Relaxed surfaces of Nb4As3 (Cmcm)

Miller indices refer to the conventional cell with roughly a = 3.5 Å, b = 14.7 Å, c = 18.8 Å. A slab's termination, or an adsorbate's site, needn't be the most stable one. Unless it was free, the lattice is the bulk crystal's, which may come from another functional.

A (010) slab (24 As and 32 Nb atoms), relaxed in r2SCAN:
56
Lattice="3.5445 0 0 0 18.7616 0 0 0 31.1199" pbc="T T F"
As 0 14.071 7.04
Nb 1.772 12.766 8.48
Nb 1.772 15.377 8.48
As 0 10.899 9.417
As 0 17.244 9.417
Nb 1.772 0.482 9.73
Nb 1.772 8.899 9.73
As 0 2.438 10.157
As 0 6.943 10.157
As 1.772 14.071 10.739
Nb 1.772 11.597 11.338
Nb 1.772 16.546 11.338
Nb 0 4.69 11.512
Nb 0 0.095 11.789
Nb 0 9.285 11.789
Nb 1.772 2.354 12.199
Nb 1.772 7.027 12.199
Nb 0 14.071 12.789
As 0 11.525 13.255
As 0 16.617 13.255
As 1.772 4.69 13.386
As 0 1.509 14.099
As 0 7.871 14.099
Nb 1.772 9.857 14.413
Nb 1.772 18.285 14.413
As 1.772 14.071 14.764
Nb 1.772 2.871 15.437
Nb 1.772 6.51 15.437
Nb 0 12.252 15.683
Nb 0 15.891 15.683
As 0 4.69 16.356
Nb 0 0.477 16.707
Nb 0 8.904 16.707
As 1.772 10.89 17.021
As 1.772 17.252 17.021
As 0 14.071 17.734
As 1.772 2.144 17.865
As 1.772 7.236 17.865
Nb 1.772 4.69 18.331
Nb 0 11.735 18.921
Nb 0 16.408 18.921
Nb 1.772 9.476 19.33
Nb 1.772 18.666 19.33
Nb 1.772 14.071 19.607
Nb 0 2.216 19.782
Nb 0 7.165 19.782
As 0 4.69 20.381
As 1.772 11.819 20.963
As 1.772 16.324 20.963
Nb 0 9.862 21.39
Nb 0 18.28 21.39
As 1.772 1.518 21.703
As 1.772 7.863 21.703
Nb 0 3.385 22.64
Nb 0 5.996 22.64
As 1.772 4.69 24.08

A (001) slab (24 As and 32 Nb atoms), relaxed in r2SCAN with the first 30 atoms held:
56
Lattice="7.0889 0 0 1.7722 7.3707 0 0 0 33.5416" pbc="T T F"
As 3.544 2.289 11.854
As 7.089 2.289 11.854
Nb 1.772 0.463 12.615
Nb 5.317 0.463 12.615
As 1.772 5.895 12.574
As 5.317 5.895 12.574
Nb 1.772 3.485 13.373
Nb 5.317 3.485 13.373
As 1.772 1.23 15.072
As 5.317 1.23 15.072
As 3.544 4.485 15.072
As 7.089 4.485 15.072
Nb 1.772 6.532 15.072
Nb 5.317 6.532 15.072
Nb 1.772 3.485 16.771
Nb 5.317 3.485 16.771
Nb 1.772 0.463 17.528
Nb 5.317 0.463 17.528
As 1.772 5.895 17.57
As 5.317 5.895 17.57
As 3.544 2.289 18.289
As 7.089 2.289 18.289
Nb 3.544 4.839 19.268
Nb 7.089 4.839 19.268
Nb 0 0 19.762
Nb 3.544 0 19.762
Nb 1.772 2.532 20.256
Nb 5.317 2.532 20.256
As 1.772 5.082 21.235
As 5.317 5.082 21.235
As 7.033 1.184 7.813
Nb 7.113 3.684 8.015
As 3.552 1.527 8.056
Nb 6.957 6.797 8.36
Nb 3.643 6.893 8.36
As 5.152 4.903 8.887
As 1.912 5.003 8.885
Nb 1.692 2.419 9.779
Nb 5.39 2.397 9.786
Nb 1.768 7.342 10.337
Nb 5.31 7.341 10.369
Nb 7.08 4.844 10.882
Nb 3.548 4.826 10.96
As 3.544 1.518 21.943
As 7.091 1.501 21.924
Nb 3.548 6.926 21.976
Nb 7.086 6.931 21.99
Nb 7.092 3.895 22.751
Nb 3.537 3.92 22.92
Nb 7.031 0.711 24.279
Nb 3.615 0.76 24.301
As 7.076 6.117 24.469
As 3.567 6.234 24.517
As 1.658 2.679 24.679
As 5.428 2.728 24.698
Nb 3.516 3.949 25.56

A (112) slab (48 As and 64 Nb atoms), relaxed in r2SCAN:
112
Lattice="7.5808 0 0 1.6572 19.9876 0 0 0 28.7944" pbc="T T F"
As 1.422 1.829 7.392
Nb 3.689 2.477 8.489
Nb 0.839 4.085 8.511
As 5.299 7.752 8.453
Nb 2.804 8.642 8.636
Nb 6.822 1.597 8.79
As 1.325 6.573 8.767
As 5.14 13.992 8.853
As 5.833 3.964 9.006
Nb 1.031 11.323 9.02
Nb 3.688 19.833 8.953
As 4.617 0.172 9.151
Nb 3.736 5.768 9.419
As 3.139 17.303 9.388
Nb 7.577 8.694 9.589
As 6.143 10.932 9.721
Nb 8.437 18.697 9.683
Nb 3.787 12.061 9.812
As 1.613 13.675 9.795
Nb 6.677 6.116 10.227
As 2.5 3.61 10.329
Nb 5.574 18.007 10.522
Nb 8.553 16.076 10.572
As 2.319 10.023 10.68
As 0.549 0.712 10.787
Nb 4.733 8.886 10.814
Nb 3.802 15.116 10.812
Nb 6.769 13.203 10.915
Nb 7.495 3.131 11.308
Nb 2.983 1.219 11.365
Nb 1.979 7.472 11.414
As 6.18 15.662 11.589
Nb 5.821 0.35 11.798
As 4.491 6.444 11.755
Nb 7.612 10.326 11.935
Nb 2.87 18.431 11.899
As 4.383 12.875 12.157
As 0.57 5.424 12.335
As 5.124 2.73 12.531
Nb 2.935 4.555 12.708
Nb 6.743 7.618 12.743
As 2.284 16.038 12.794
Nb 7.576 17.602 12.765
As 5.345 19.168 12.812
Nb 2.99 10.791 13.05
As 8.38 12.517 13.056
As 5.354 9.825 13.22
As 1.541 2.366 13.344
Nb 5.858 4.999 13.52
As 1.402 8.776 13.7
Nb 7.631 14.89 13.686
Nb 4.755 16.736 13.67
As 8.973 19.549 13.857
Nb 3.903 7.717 14.007
Nb 3.008 13.927 14.141
Nb 5.964 12.108 14.207
Nb 6.711 1.937 14.587
Nb 2.087 0.119 14.654
Nb 1.192 6.329 14.787
As 5.36 14.484 14.937
As 3.693 5.27 15.094
Nb 1.997 17.297 15.124
Nb 6.702 19.144 15.108
Nb 6.817 9.046 15.275
As 3.554 11.68 15.45
As 7.322 4.221 15.575
As 4.296 1.528 15.738
Nb 2.105 3.255 15.744
As 1.408 14.865 15.982
Nb 6.757 16.431 16.029
As 4.468 17.995 16
Nb 5.933 6.427 16.051
Nb 2.16 9.49 16.086
As 7.551 11.315 16.264
As 4.525 8.621 16.46
As 0.712 1.171 16.638
Nb 5.064 3.719 16.859
Nb 3.882 15.602 16.895
As 8.185 7.602 17.039
Nb 6.855 13.696 16.996
As 8.153 18.371 17.205
Nb 3.116 6.574 17.38
Nb 2.112 12.827 17.429
Nb 5.181 10.915 17.487
Nb 5.907 0.843 17.879
Nb 7.943 5.16 17.981
As 4.545 13.333 18.007
Nb 2.95 18.917 17.983
As 2.776 4.023 18.114
Nb 5.78 17.957 18.222
Nb 8.759 16.026 18.272
As 2.595 10.436 18.466
Nb 5.998 7.929 18.568
As 3.482 0.371 18.999
Nb 1.308 1.985 18.982
As 6.532 3.114 19.074
Nb 5.896 15.336 19.111
Nb 5.099 5.352 19.206
Nb 1.359 8.278 19.375
As 3.614 16.731 19.406
As 8.058 13.874 19.643
Nb 4.064 2.722 19.774
As 6.843 10.081 19.789
Nb 3.065 14.2 19.842
As 7.536 0.053 19.941
As 3.77 7.472 20.027
Nb 5.854 12.449 20.005
Nb 2.291 5.404 20.159
As 7.376 6.294 20.342
Nb 4.256 9.96 20.283
Nb 1.405 11.569 20.306
As 3.673 12.216 21.402

A (130) slab (48 As and 64 Nb atoms), relaxed in r2SCAN:
112
Lattice="9.0882 0 0 0 18.7616 0 0 0 27.9509" pbc="T T F"
Nb 8.59 12.305 7.937
Nb 8.59 15.838 7.937
As 6.752 10.568 8.044
As 6.752 17.574 8.044
As 1.824 11.528 8.567
As 1.824 16.614 8.567
Nb 4.403 11.617 8.745
Nb 4.403 16.525 8.745
As 4.978 14.071 8.968
Nb 2.348 14.071 9.395
Nb 8.899 10.13 9.748
As 8.822 14.071 9.672
Nb 8.899 18.013 9.748
Nb 5.881 0.361 9.928
As 6.245 4.69 9.885
Nb 5.881 9.02 9.928
Nb 2.813 9.455 9.872
Nb 2.813 18.687 9.872
Nb 6.872 12.384 10.141
Nb 6.872 15.758 10.141
As 4.049 2.162 10.204
As 4.049 7.218 10.204
As 0.998 4.69 10.281
Nb 3.609 4.69 10.437
As 8.086 1.52 10.875
Nb 1.485 2.249 10.854
Nb 1.485 7.132 10.854
As 8.086 7.861 10.875
As 4.775 10.973 11.128
As 4.775 17.17 11.128
Nb 2.222 11.628 11.371
Nb 2.222 16.514 11.371
Nb 6.01 2.898 11.811
Nb 6.01 6.483 11.811
As 8.69 11.619 11.822
As 8.69 16.523 11.822
As 2.797 14.071 11.979
Nb 0.106 14.071 12.268
As 6.456 14.071 12.302
Nb 0.776 9.386 12.54
Nb 6.827 9.839 12.487
Nb 6.827 18.304 12.487
Nb 0.776 18.756 12.54
Nb 3.856 0.489 12.55
Nb 3.856 8.892 12.55
As 4.283 4.69 12.778
Nb 1.528 4.69 12.975
As 7.853 4.69 13.057
Nb 4.614 12.373 13.249
Nb 4.614 15.769 13.249
As 1.983 2.188 13.376
As 1.983 7.193 13.376
Nb 8.448 2.232 13.547
Nb 8.448 7.149 13.547
As 2.638 10.836 13.926
As 2.638 17.306 13.926
As 5.964 1.455 14.025
As 5.964 7.926 14.025
Nb 0.155 11.612 14.404
Nb 0.155 16.53 14.404
As 6.62 11.568 14.574
As 6.62 16.574 14.574
Nb 3.989 2.992 14.702
Nb 3.989 6.388 14.702
As 0.749 14.071 14.894
Nb 7.075 14.071 14.976
As 4.32 14.071 15.173
Nb 7.827 0.005 15.411
Nb 7.827 9.375 15.411
Nb 4.747 9.87 15.401
Nb 4.747 18.273 15.401
Nb 1.776 0.458 15.464
Nb 1.776 8.923 15.464
As 2.147 4.69 15.649
Nb 8.496 4.69 15.683
As 5.805 4.69 15.971
As 9.001 2.239 16.129
As 9.001 7.142 16.129
Nb 2.593 12.279 16.14
Nb 2.593 15.864 16.14
Nb 6.381 2.247 16.58
Nb 6.381 7.134 16.58
As 3.827 1.592 16.823
As 3.827 7.789 16.823
As 0.517 10.901 17.076
Nb 7.117 11.63 17.097
Nb 7.117 16.513 17.097
As 0.517 17.241 17.076
Nb 4.994 14.071 17.514
As 4.554 11.543 17.747
As 7.605 14.071 17.67
As 4.554 16.599 17.747
Nb 1.731 3.003 17.81
Nb 1.731 6.377 17.81
Nb 2.722 9.742 18.023
Nb 2.722 18.401 18.023
Nb 5.789 0.075 18.079
Nb 5.789 9.306 18.079
As 2.357 14.071 18.066
Nb 8.792 0.749 18.203
Nb 8.792 8.632 18.203
As 8.869 4.69 18.279
Nb 6.254 4.69 18.556
As 3.624 4.69 18.983
Nb 4.199 2.237 19.206
Nb 4.199 7.144 19.206
As 6.779 2.147 19.384
As 6.779 7.234 19.384
As 1.85 1.187 19.907
As 1.85 8.194 19.907
Nb 0.013 2.924 20.014
Nb 0.013 6.457 20.014
